Relaxed structures: P42/mnm SnO2(110) on P3221 CaIr2P2(10-10)

2 cells of SnO2(110) on 1 of CaIr2P2(10-10), with [001] along [1-210]; the film is strained by +4.8% and +2.8% in the plane and −1.0% along its normal. The learned potential PET-MAD placed the film on the substrate, for up to three pairs of terminations. DFT then relaxed up to 6 Å on each side of the interface, with the rest of the substrate held and the rest of the film rigid, and the same atoms of each slab alone.

The interface (12 Ca, 24 Ir, 48 O, 24 P and 24 Sn atoms), relaxed in r2SCAN+rVV10:
132
Lattice="6.5896 0 0 0 7.0403 0 0 0 56" pbc="T T F"
Ir 1.979 5.866 6.653
Ca 4.633 6.989 7.313
P 3.176 4.248 7.476
P 1.867 0.382 8.113
P 5.253 2.691 8.61
Ir 2.931 2.338 8.718
Ca 0.815 4.678 9.285
Ir 0.173 1.178 9.44
Ir 4.322 4.68 9.501
P 5.239 6.736 10.104
Ir 2.905 7.038 10.251
P 1.852 2.025 10.746
P 2.931 4.987 11.361
Ca 4.679 2.366 11.596
Ir 4.89 5.867 12.193
Ir 1.596 3.52 12.372
Ca 1.305 0 12.876
P 6.229 4.392 13.197
P 5.09 0.302 13.855
Ir 6.141 2.347 14.359
P 1.859 2.648 14.478
Ir 3.398 1.173 15.136
Ir 0.897 4.694 15.136
Ca 3.98 4.694 15.136
P 1.859 6.739 15.794
Ir 6.141 0 15.913
P 5.09 2.045 16.417
P 6.229 4.995 17.075
Ca 1.305 2.347 17.396
Ir 1.596 5.867 17.9
Ir 4.89 3.52 18.079
Ca 4.6 0 18.583
P 2.935 4.392 18.904
P 1.796 0.302 19.561
Ir 2.846 2.347 20.066
P 5.154 2.648 20.185
Ir 0.104 1.173 20.843
Ca 0.685 4.694 20.843
Ir 4.191 4.694 20.843
P 5.154 6.739 21.5
Ir 2.846 0 21.619
P 1.796 2.045 22.124
P 2.935 4.995 22.782
Ca 4.6 2.347 23.103
Ir 4.89 5.867 23.606
Ir 1.591 3.523 23.779
Ca 1.273 7.01 24.281
P 6.236 4.392 24.613
P 5.066 0.27 25.285
Ir 6.113 2.328 25.705
P 1.82 2.63 25.893
Ir 3.326 1.069 26.52
Ir 0.891 4.67 26.611
Ca 4.044 4.746 26.648
P 1.757 6.705 27.212
Ir 6.106 0.003 27.334
P 5.042 2.077 27.7
P 6.334 5.06 28.674
Ca 1.883 2.716 28.932
Ir 4.892 3.473 29.366
O 3.774 1.707 30.241
O 0.646 1.451 30.267
O 2.077 3.663 31.291
Sn 5.521 1.43 31.443
Sn 3.784 5.013 31.404
Sn 0.524 5.115 31.395
O 2.213 6.386 31.425
O 5.551 3.624 31.468
O 5.424 6.401 31.466
Sn 2.195 1.45 31.632
O 0.516 1.442 32.812
O 3.877 1.482 32.784
O 0.535 5.022 33.466
O 3.815 4.958 33.461
O 2.191 0.111 34.776
O 5.471 0.102 34.81
Sn 0.528 1.464 34.822
Sn 3.84 1.471 34.813
O 2.18 2.825 34.769
O 5.481 2.834 34.806
Sn 2.178 4.99 34.78
Sn 5.474 4.989 34.773
O 0.533 4.988 36.061
O 3.828 4.988 36.061
O 0.533 1.466 36.835
O 3.828 1.466 36.835
Sn 2.181 1.467 38.112
Sn 5.475 1.467 38.112
O 2.18 3.638 38.109
O 5.474 3.638 38.109
Sn 0.533 4.988 38.111
Sn 3.828 4.988 38.111
O 2.18 6.337 38.112
O 5.475 6.337 38.112
O 0.533 1.468 39.388
O 3.828 1.468 39.388
O 0.533 4.986 40.163
O 3.828 4.986 40.163
O 2.18 0.118 41.437
O 5.474 0.118 41.437
Sn 0.533 1.467 41.439
Sn 3.828 1.467 41.439
O 2.18 2.817 41.439
O 5.475 2.817 41.439
Sn 2.181 4.987 41.439
Sn 5.475 4.987 41.439
O 0.533 4.988 42.716
O 3.828 4.988 42.716
O 0.533 1.466 43.49
O 3.828 1.466 43.49
Sn 2.18 1.463 44.723
Sn 5.475 1.463 44.723
O 2.18 3.614 44.749
O 5.475 3.614 44.749
Sn 0.533 4.984 44.793
Sn 3.828 4.984 44.793
O 2.18 6.355 44.754
O 5.475 6.355 44.754
O 0.533 1.464 46.019
O 3.828 1.464 46.019
O 0.535 4.985 46.829
O 3.829 4.985 46.829
Sn 0.531 1.463 48.02
Sn 3.826 1.463 48.02
O 2.18 0.177 48.248
O 5.475 0.177 48.248
O 2.179 2.747 48.25
O 5.474 2.747 48.25
Sn 2.179 4.983 48.246
Sn 5.473 4.983 48.246
O 0.531 4.986 49.385
O 3.825 4.986 49.385

The strained slab of P42/mnm SnO2(110) alone (48 O and 24 Sn atoms), relaxed in r2SCAN+rVV10:
72
Lattice="6.5896 0 0 0 7.0403 0 0 0 33.6" pbc="T T F"
O 0.541 1.454 7.193
O 3.836 1.454 7.193
Sn 2.189 1.454 8.331
Sn 5.484 1.454 8.331
O 2.189 3.688 8.342
O 5.484 3.688 8.342
O 2.189 6.26 8.342
O 5.484 6.26 8.342
Sn 0.541 4.974 8.562
Sn 3.837 4.974 8.562
O 0.542 1.454 9.753
O 3.837 1.455 9.753
O 0.543 4.975 10.555
O 3.837 4.975 10.555
O 2.19 0.08 11.823
O 5.484 0.08 11.824
Sn 0.542 1.455 11.782
Sn 3.837 1.455 11.782
O 2.19 2.83 11.823
O 5.485 2.83 11.824
Sn 2.19 4.975 11.854
Sn 5.485 4.975 11.854
O 0.543 4.977 13.086
O 3.838 4.977 13.086
O 0.543 1.455 13.86
O 3.837 1.455 13.86
Sn 2.19 1.456 15.137
Sn 5.485 1.456 15.137
O 2.189 3.628 15.134
O 5.484 3.628 15.134
Sn 0.542 4.977 15.136
Sn 3.837 4.977 15.136
O 2.19 6.326 15.137
O 5.485 6.326 15.137
O 0.543 1.457 16.413
O 3.838 1.457 16.413
O 0.543 4.975 17.188
O 3.837 4.975 17.188
O 2.189 0.107 18.462
O 5.484 0.107 18.462
Sn 0.542 1.457 18.464
Sn 3.837 1.457 18.464
O 2.19 2.806 18.464
O 5.485 2.806 18.464
Sn 2.19 4.977 18.464
Sn 5.485 4.977 18.464
O 0.543 4.977 19.741
O 3.838 4.977 19.741
O 0.543 1.455 20.515
O 3.837 1.455 20.515
Sn 2.19 1.453 21.748
Sn 5.485 1.453 21.748
O 2.189 3.603 21.774
O 5.484 3.603 21.774
Sn 0.542 4.974 21.818
Sn 3.837 4.974 21.818
O 2.19 6.345 21.779
O 5.484 6.345 21.779
O 0.543 1.453 23.044
O 3.837 1.453 23.044
O 0.544 4.974 23.854
O 3.839 4.974 23.854
Sn 0.541 1.452 25.045
Sn 3.836 1.452 25.045
O 2.189 0.167 25.273
O 5.484 0.167 25.273
O 2.188 2.737 25.275
O 5.483 2.737 25.275
Sn 2.188 4.973 25.271
Sn 5.483 4.973 25.271
O 0.54 4.976 26.41
O 3.835 4.976 26.41
